Relaxed crystal structures

WCoSi (Cmcm), relaxed in r2SCAN:
{"group": "Cmcm", "cell": {"a": 4.703, "b": 8.031, "c": 7.61}, "sites": [["W", "8f", 0, 0.3312, 0.0654], ["Si", "4a", 0, 0, 0], ["Si", "4c", 0, 0.8143, 0.25], ["Co", "8g", 0.2511, 0.075, 0.25]]}

HfWCo (Imma), relaxed in r2SCAN:
{"group": "Imma", "cell": {"a": 5.188, "b": 5.06, "c": 7.3}, "sites": [["Hf", "4e", 0, 0.25, 0.1277], ["W", "4b", 0, 0, 0.5], ["Co", "4d", 0.25, 0.25, 0.75]]}

HfWCo (Imma), no spin, relaxed in r2SCAN:
{"group": "Imma", "cell": {"a": 5.16, "b": 5.063, "c": 7.226}, "sites": [["Hf", "4e", 0, 0.25, 0.127], ["W", "4b", 0, 0, 0.5], ["Co", "4d", 0.25, 0.25, 0.75]]}

WCoB (P-62m), relaxed in r2SCAN:
{"group": "P-62m", "cell": {"a": 5.726, "c": 3.232}, "sites": [["W", "3g", 0.5865, 0, 0.5], ["Co", "3f", 0.2438, 0, 0], ["B", "2c", "1/3", "2/3", 0], ["B", "1b", 0, 0, 0.5]]}
